Relaxed structures from a DFT study of these cases:
- an N dangling bond (backed by two Si) with added H near the interface of Si3N4 on Si(001)
- an N dangling bond (backed by two Si) near the interface of Si3N4 on Si(001)

They can include metastable forms and reference structures, such as a clean host or a free molecule. Learned potentials proposed many of the starting structures, and made any amorphous part.

A periodic cell (H17N72Si163, charge -1), relaxed in HSE06:
252
Lattice="11.5491 0 0 0 11.5491 0 0.5542 0.4135 28.1478" pbc="T T T"
Si 6.546 8.934 0.013
N 6.897 3.525 0.053
N 6.541 10.621 0.119
N 11.441 5.008 0.151
H 0.088 5.996 0.248
N 4.058 3.942 0.468
N 4.153 0.221 0.574
Si 9.715 0.445 0.795
Si 9.932 4.56 0.975
Si 9.71 8.474 0.951
Si 2.508 3.454 1.142
Si 5.655 3.799 1.207
Si 2.546 11.518 1.232
Si 2.822 7.715 1.349
Si 5.639 11.402 1.404
Si 5.215 7.828 1.552
Si 9.968 2.365 2.207
Si 2.135 5.649 2.346
Si 9.775 6.393 2.372
Si 5.892 5.803 2.51
Si 9.638 10.2 2.482
Si 5.993 1.909 2.57
Si 2.173 9.637 2.581
Si 2.277 1.803 2.707
Si 5.718 9.673 2.93
Si 8.039 2.156 3.718
Si 0.191 6.052 3.698
Si 0.203 2.147 3.781
Si 7.881 6.051 3.771
Si 0.105 9.877 3.767
Si 3.972 5.77 3.888
Si 7.829 9.846 3.951
Si 4.153 1.925 4.058
Si 3.845 9.735 4.226
Si 0.183 4.106 5.107
Si 7.932 4.075 5.112
Si 0.174 7.921 5.141
Si 0.167 0.222 5.19
Si 7.898 0.268 5.224
Si 7.856 7.885 5.242
Si 4.051 3.925 5.301
Si 3.955 7.697 5.318
Si 4.01 0.121 5.5
Si 9.829 4.057 6.515
Si 9.813 0.178 6.6
Si 2.064 4.03 6.56
Si 6.024 4.03 6.559
Si 2.026 7.846 6.614
Si 5.934 7.838 6.6
Si 9.814 7.858 6.552
Si 2.013 0.203 6.688
Si 6.019 0.184 6.687
Si 9.813 2.15 7.916
Si 9.814 5.947 7.936
Si 5.98 2.147 7.981
Si 2.039 2.154 7.986
Si 2.055 5.931 7.959
Si 5.97 5.931 7.958
Si 2.069 9.767 7.974
Si 5.975 9.755 7.976
Si 9.808 9.767 7.951
Si 4.009 2.156 9.294
Si 7.911 2.151 9.318
Si 11.686 2.152 9.35
Si 7.889 5.949 9.313
Si 11.712 5.933 9.338
Si 4.01 5.957 9.285
Si 7.887 9.738 9.341
Si 4.021 9.774 9.306
Si 11.718 9.745 9.353
Si 4.017 0.186 10.594
Si 7.891 0.184 10.602
Si 11.715 0.176 10.626
Si 3.999 4.072 10.681
Si 7.881 4.067 10.716
Si 11.716 4.062 10.743
Si 4.016 7.846 10.699
Si 7.872 7.818 10.742
Si 11.727 7.817 10.748
Si 5.95 0.224 11.921
Si 2.104 0.206 11.956
Si 5.915 4.086 12.044
Si 9.797 11.673 11.966
Si 2.112 4.081 12.097
Si 9.797 4.075 12.093
Si 2.12 7.831 12.123
Si 5.918 7.828 12.103
Si 9.796 7.784 12.111
Si 5.882 2.127 13.313
Si 9.805 2.061 13.265
Si 2.074 9.858 13.33
Si 5.977 9.872 13.278
Si 2.146 2.103 13.352
Si 9.793 9.761 13.355
Si 2.141 5.931 13.604
Si 5.881 5.913 13.564
Si 9.802 5.919 13.597
Si 7.854 2.023 14.528
Si 11.726 2.027 14.59
Si 4.047 10.023 14.572
Si 7.861 9.741 14.682
Si 11.706 9.783 14.712
Si 4.026 2.194 14.791
Si 7.811 5.847 14.926
Si 11.762 5.928 14.989
Si 4.026 5.92 15.119
Si 7.853 11.726 15.925
Si 4.119 8.22 15.971
Si 11.642 11.731 16.017
Si 4.015 0.281 16.128
Si 7.866 3.739 16.081
Si 11.719 3.79 16.096
Si 7.774 7.871 16.152
Si 11.839 7.986 16.244
Si 3.996 3.8 16.579
H 9.619 9.814 17.104
Si 9.688 0.684 17.283
Si 9.799 3.154 17.284
Si 9.745 8.327 17.307
Si 2.358 8.685 17.394
Si 6.034 11.705 17.392
Si 1.99 11.79 17.399
Si 5.902 8.53 17.467
Si 6.175 3.211 17.654
Si 1.806 3.303 17.735
N 6.084 10.133 18.168
N 2.109 10.25 18.247
N 1.627 1.639 18.475
N 6.285 1.55 18.458
N 2.771 7.426 18.524
N 5.639 7.377 18.734
H 6.377 6.687 18.827
N 9.809 3.996 18.864
N 6.652 4.332 18.94
N 1.337 4.517 18.931
H 11.592 7.188 18.86
H 6.804 10.095 18.897
N 4.018 5.091 19.416
Si 4.167 6.826 19.411
N 11.139 9.895 19.422
Si 9.94 11.159 19.403
Si 1.359 7.326 19.519
Si 9.83 8.725 19.617
Si 8.232 4.07 19.67
Si 11.334 4.243 19.761
Si 1.252 10.149 19.787
Si 0.795 1.369 20.055
N 8.765 10.085 20.122
N 10.684 0.874 20.218
Si 6.428 1.698 20.225
Si 5.368 4.303 20.189
Si 2.475 4.885 20.26
H 10.071 1.643 20.463
N 1.641 8.722 20.518
N 7.835 2.63 20.611
N 5.116 2.705 20.701
N 0.514 2.928 20.656
N 1.74 6.322 20.793
N 1.607 11.533 20.799
H 4.005 10.254 20.881
N 9.301 7.768 20.973
N 8.405 5.058 21.074
H 6.132 8.654 21.068
N 4.14 7.163 21.176
N 10.955 5.065 21.261
N 6.008 0.572 21.508
Si 2.558 7.711 21.53
N 5.779 5.114 21.649
H 6.524 5.793 21.597
Si 8.365 9.221 21.603
Si 9.611 6.161 21.686
N 6.638 9.238 21.729
N 3.106 4.36 21.793
N 4.003 10.412 21.887
Si 8.322 3.601 21.988
Si 11.271 3.499 22.057
Si 4.893 1.797 22.162
Si 4.279 5.698 22.22
Si 2.662 11.479 22.238
Si 5.71 10.582 22.293
N 3.183 1.578 22.357
N 9.798 2.777 22.364
H 11.632 8.758 22.557
Si 2.513 3.112 22.844
H 11.021 11.583 22.815
N 11.316 7.931 23.046
N 2.373 8.095 23.094
N 0.835 2.996 23.207
N 8.984 9.543 23.225
N 9.258 6.434 23.4
N 8.011 3.813 23.692
N 5.447 2.029 23.819
Si 9.836 8.076 23.823
N 2.086 10.848 23.8
N 10.887 11.533 23.822
N 8.23 0.948 23.866
Si 9.123 2.417 23.892
N 4.227 5.929 23.913
Si 1.112 7.307 23.94
N 6.058 10.819 24.004
N 1.336 5.716 24.078
Si 9.232 11.08 24.181
H 4.394 7.916 24.266
Si 2.62 9.234 24.301
Si 6.593 0.88 24.446
N 3.089 3.524 24.378
Si 8.393 5.334 24.47
Si 2.745 5.215 24.726
N 4.269 8.834 24.685
Si 12.011 2.788 24.847
Si 0.8 11.559 24.773
N 7.036 6.285 24.892
Si 5.481 5.627 25.013
N 10.294 2.537 25.053
Si 4.465 2.798 25.07
N 1.388 8.416 25.308
Si 5.535 9.765 25.277
N 1.291 1.494 25.542
N 10.089 8.401 25.548
N 5.253 4.126 25.799
N 8.801 10.831 25.855
N 11.947 4.049 25.975
N 9.117 4.904 26
N 11.897 10.711 26.139
N 6.577 0.999 26.192
Si 10.307 3.736 26.241
Si 11.662 9.03 26.235
N 3.927 1.723 26.316
N 6.976 8.828 26.285
Si 8.815 9.218 26.346
Si 6.763 7.057 26.439
N 2.82 5.318 26.494
N 4.757 10.569 26.533
N 5.188 6.51 26.567
Si 2.308 1.721 26.941
Si 5.037 0.627 26.997
H 3.998 10.053 26.953
Si 7.995 11.922 27.033
Si 4.438 5.05 27.059
Si 1.432 4.57 27.174
H 10.139 3.248 27.615
Si 8.597 5.084 27.666
N 7.778 6.573 27.7
Si 11.997 11.067 27.811
N 9.022 1.297 27.922
N 2.085 3.175 27.963
N 11.593 9.251 28.014
N 2.032 11.882 28.001
H 7.787 2.971 28.143
H 8.376 7.307 28.067
H 2.989 8.314 28.071
N 8.832 8.992 28.058

A periodic cell (H17N72Si163, net moment 1 μB), relaxed in HSE06:
252
Lattice="11.5491 0 0 0 11.5491 0 0.5542 0.4135 28.1478" pbc="T T T"
N 6.861 3.535 0.027
Si 6.55 8.953 0.03
N 11.407 5.02 0.087
N 6.558 10.642 0.126
H 0.055 6.006 0.208
N 4.04 3.938 0.471
N 4.154 0.217 0.576
Si 9.706 0.469 0.786
Si 9.93 4.542 0.966
Si 9.705 8.479 0.967
Si 2.478 3.469 1.138
Si 5.643 3.801 1.213
Si 2.545 11.523 1.235
Si 2.818 7.728 1.345
Si 5.641 11.412 1.413
Si 5.21 7.837 1.553
Si 9.965 2.365 2.215
Si 2.122 5.663 2.342
Si 9.768 6.383 2.362
Si 5.884 5.809 2.508
Si 9.625 10.216 2.48
Si 5.99 1.917 2.576
Si 2.164 9.645 2.583
Si 2.265 1.811 2.699
Si 5.714 9.68 2.934
Si 8.034 2.161 3.724
Si 0.179 6.053 3.696
Si 0.199 2.147 3.787
Si 7.875 6.05 3.768
Si 0.094 9.886 3.766
Si 3.963 5.773 3.884
Si 7.824 9.852 3.955
Si 4.143 1.934 4.053
Si 3.838 9.74 4.225
Si 0.177 4.109 5.109
Si 7.926 4.08 5.115
Si 0.163 7.926 5.137
Si 0.161 0.224 5.195
Si 7.892 0.272 5.228
Si 7.853 7.886 5.239
Si 4.043 3.93 5.301
Si 3.946 7.7 5.315
Si 4.002 0.128 5.496
Si 9.824 4.058 6.518
Si 9.806 0.18 6.603
Si 2.058 4.032 6.562
Si 6.017 4.032 6.56
Si 2.018 7.846 6.61
Si 5.928 7.838 6.596
Si 9.808 7.858 6.553
Si 2.008 0.204 6.69
Si 6.01 0.188 6.686
Si 9.808 2.151 7.919
Si 9.809 5.948 7.937
Si 5.974 2.149 7.982
Si 2.034 2.155 7.987
Si 2.05 5.933 7.959
Si 5.965 5.932 7.958
Si 2.063 9.767 7.973
Si 5.969 9.755 7.972
Si 9.803 9.767 7.952
Si 7.906 2.15 9.319
Si 4.004 2.154 9.295
Si 7.884 5.947 9.313
Si 11.708 5.932 9.339
Si 4.005 5.956 9.284
Si 7.881 9.737 9.34
Si 4.016 9.772 9.304
Si 11.682 2.15 9.352
Si 11.713 9.743 9.352
Si 4.013 0.183 10.594
Si 7.887 0.181 10.603
Si 11.712 0.173 10.627
Si 3.996 4.07 10.681
Si 7.877 4.065 10.718
Si 11.712 4.06 10.745
Si 4.012 7.845 10.699
Si 7.868 7.817 10.741
Si 11.723 7.816 10.749
Si 5.945 0.218 11.922
Si 2.101 0.201 11.957
Si 5.911 4.083 12.045
Si 9.794 11.668 11.968
Si 2.109 4.077 12.097
Si 9.794 4.071 12.094
Si 2.117 7.828 12.122
Si 5.914 7.825 12.102
Si 9.792 7.781 12.11
Si 5.879 2.122 13.313
Si 9.804 2.055 13.267
Si 2.071 9.852 13.331
Si 5.974 9.867 13.28
Si 2.144 2.099 13.352
Si 9.791 9.755 13.358
Si 2.138 5.928 13.602
Si 5.879 5.91 13.563
Si 9.799 5.916 13.597
Si 7.852 2.017 14.528
Si 11.726 2.018 14.593
Si 4.044 10.014 14.575
Si 7.859 9.735 14.684
Si 11.706 9.774 14.715
Si 4.023 2.184 14.79
Si 7.809 5.843 14.926
Si 11.761 5.921 14.989
Si 4.023 5.916 15.117
Si 7.852 11.72 15.926
Si 4.117 8.213 15.978
Si 11.646 11.721 16.021
Si 4.015 0.272 16.129
Si 7.865 3.734 16.078
Si 11.719 3.784 16.096
Si 7.77 7.865 16.155
Si 11.84 7.976 16.248
Si 3.997 3.795 16.571
H 9.619 9.803 17.125
Si 9.69 0.676 17.282
Si 9.798 3.147 17.28
Si 9.744 8.312 17.308
Si 2.356 8.677 17.403
Si 6.032 11.7 17.39
Si 1.994 11.779 17.404
Si 5.901 8.528 17.472
Si 6.173 3.208 17.649
Si 1.811 3.3 17.731
N 6.083 10.131 18.175
N 2.113 10.24 18.264
N 6.282 1.548 18.46
N 1.634 1.634 18.477
N 2.767 7.435 18.558
H 6.374 6.682 18.828
N 5.644 7.383 18.754
N 9.807 3.994 18.864
N 6.654 4.327 18.944
N 1.344 4.521 18.933
H 11.584 7.197 18.893
H 6.818 10.094 18.889
N 4.022 5.096 19.437
Si 4.171 6.832 19.422
N 11.145 9.881 19.435
Si 9.945 11.147 19.395
Si 1.353 7.332 19.545
Si 9.835 8.712 19.616
Si 8.232 4.063 19.669
Si 11.334 4.243 19.747
Si 1.254 10.142 19.799
Si 0.795 1.361 20.043
N 8.768 10.074 20.12
N 10.688 0.859 20.221
Si 6.427 1.691 20.218
Si 5.377 4.298 20.189
Si 2.475 4.887 20.259
H 10.07 1.637 20.42
N 7.835 2.622 20.615
N 0.507 2.922 20.636
N 1.633 8.724 20.569
N 5.118 2.703 20.709
N 1.737 6.318 20.815
N 1.609 11.531 20.807
H 4.006 10.212 20.897
N 9.313 7.764 20.988
H 6.154 8.675 21.036
N 8.403 5.048 21.081
N 4.143 7.163 21.198
N 10.955 5.059 21.259
N 6.009 0.562 21.508
Si 2.56 7.697 21.548
H 6.536 5.783 21.601
Si 8.371 9.222 21.6
N 5.79 5.105 21.658
Si 9.605 6.151 21.682
N 6.645 9.229 21.733
N 3.101 4.371 21.809
N 4.004 10.386 21.901
Si 11.266 3.484 22.032
Si 8.322 3.589 21.991
Si 4.907 1.787 22.162
Si 4.293 5.694 22.212
Si 2.666 11.464 22.233
Si 5.718 10.574 22.295
N 3.198 1.559 22.363
N 9.801 2.769 22.371
H 11.628 8.733 22.534
Si 2.531 3.092 22.823
H 11.018 11.608 22.816
N 11.308 7.938 23.072
N 2.381 8.017 23.146
N 0.853 2.999 23.171
N 8.982 9.55 23.23
N 9.27 6.43 23.407
N 8.021 3.813 23.702
N 5.458 2.025 23.821
Si 9.812 8.086 23.829
N 2.086 10.823 23.803
N 10.892 11.546 23.824
N 8.244 0.959 23.886
Si 9.14 2.426 23.907
N 4.231 5.92 23.917
Si 1.072 7.37 23.992
N 6.069 10.817 24.006
N 1.373 5.715 24.08
Si 9.238 11.086 24.19
H 4.419 7.915 24.266
Si 2.643 9.223 24.32
N 3.095 3.498 24.373
Si 6.604 0.878 24.452
Si 8.4 5.333 24.471
N 4.285 8.827 24.692
Si 0.493 2.796 24.804
Si 2.837 5.166 24.757
Si 0.802 11.559 24.774
N 7.048 6.29 24.896
N 10.334 2.586 25.047
Si 5.5 5.63 25.022
Si 4.481 2.778 25.074
N 1.387 8.409 25.35
Si 5.553 9.767 25.285
N 1.293 1.509 25.535
N 10.088 8.407 25.553
N 5.241 4.129 25.795
N 12.022 4.194 25.809
N 8.81 10.839 25.864
N 9.133 4.918 26.01
N 11.904 10.72 26.142
N 6.576 1.003 26.194
Si 10.379 3.814 26.201
N 3.93 1.72 26.319
N 6.98 8.836 26.284
Si 11.647 9.048 26.262
Si 6.777 7.069 26.447
Si 8.812 9.228 26.356
N 2.841 5.344 26.491
N 4.759 10.568 26.531
N 5.204 6.51 26.57
Si 2.31 1.722 26.939
Si 5.042 0.623 27.006
H 4.026 10.037 26.979
Si 8.004 11.945 27.036
Si 1.439 4.597 27.144
Si 4.458 5.056 27.075
H 10.416 3.306 27.583
Si 8.584 5.082 27.675
N 7.792 6.583 27.701
Si 11.992 11.086 27.82
N 9.035 1.353 27.889
N 2.055 3.193 27.925
N 11.585 9.267 28.023
N 2.03 11.894 27.999
H 7.759 2.983 28.119
H 8.39 7.315 28.071
H 2.995 8.326 28.063
N 8.831 9 28.064
